Relaxed point defects in TiB2Ni (Cmcm)

Each is one defect in a periodic cell, named by the atoms that it adds and removes. Nearby atoms may have rearranged, and its site needn't be the most stable one. Unless it was free, the lattice is the bulk crystal's, which may come from another functional.

One interstitial H atom (B36HNi18Ti18), relaxed in r2SCAN with the lattice free:
73
Lattice="4.963 -6.9621 0 0.0028 13.9261 0 0 0 9.49" pbc="T T T"
Ti 4.959 -5.675 0.733
Ni 3.313 -3.485 0.776
B 1.658 -2.207 0.772
B 1.683 -0.458 0.752
Ti 3.306 1.274 0.774
Ni 1.659 3.485 0.771
B 0.002 4.759 0.778
B 3.314 4.761 0.773
B 0.002 6.515 0.778
B 3.309 6.515 0.774
Ti 1.656 8.234 0.777
Ni 0.005 10.438 0.775
Ti 3.307 -1.29 2.359
B 1.692 0.439 2.359
B 4.961 0.433 2.359
H 0.297 0.475 2.359
B 1.694 2.221 2.359
Ni 0.006 3.457 2.359
Ni 3.317 3.476 2.359
Ti 4.962 5.644 2.359
Ti 1.653 5.675 2.359
B 3.267 7.396 2.359
B 0.004 9.15 2.359
B 3.305 9.155 2.359
Ni 1.658 10.431 2.359
Ni 3.313 -3.485 3.942
B 1.658 -2.207 3.946
Ti 3.306 1.274 3.944
Ni 1.659 3.485 3.947
B 0.002 4.759 3.94
B 3.314 4.761 3.946
B 0.002 6.515 3.94
B 3.309 6.515 3.944
Ti 1.656 8.234 3.942
Ni 0.005 10.438 3.943
Ti 4.959 -5.675 3.986
B 1.683 -0.458 3.967
Ti 3.314 -1.285 5.524
B 1.66 0.433 5.532
B 1.659 2.191 5.532
Ni 0.003 3.475 5.526
Ni 3.314 3.472 5.525
Ti 1.658 5.681 5.523
B 0.002 7.396 5.522
B 3.312 7.396 5.528
B 0.004 9.15 5.524
B 3.31 9.153 5.528
Ni 1.66 10.431 5.524
Ti 0.008 12.642 5.524
Ni 3.311 -3.482 7.104
B 1.657 -2.203 7.104
B 1.66 -0.448 7.104
Ti 0.003 1.269 7.104
Ti 3.314 1.27 7.104
Ni 1.659 3.482 7.104
B 0.004 4.765 7.104
B 3.314 4.762 7.104
B 0.004 6.517 7.104
B 3.314 6.516 7.104
Ti 1.657 8.232 7.104
Ni 0.006 10.441 7.104
Ti 3.314 -1.285 8.684
B 1.66 0.433 8.676
B 1.659 2.191 8.677
Ni 0.003 3.475 8.682
Ni 3.314 3.472 8.683
Ti 1.658 5.681 8.685
B 0.002 7.396 8.686
B 3.312 7.396 8.68
B 0.004 9.15 8.684
B 3.31 9.153 8.68
Ni 1.66 10.431 8.684
Ti 0.008 12.642 8.684
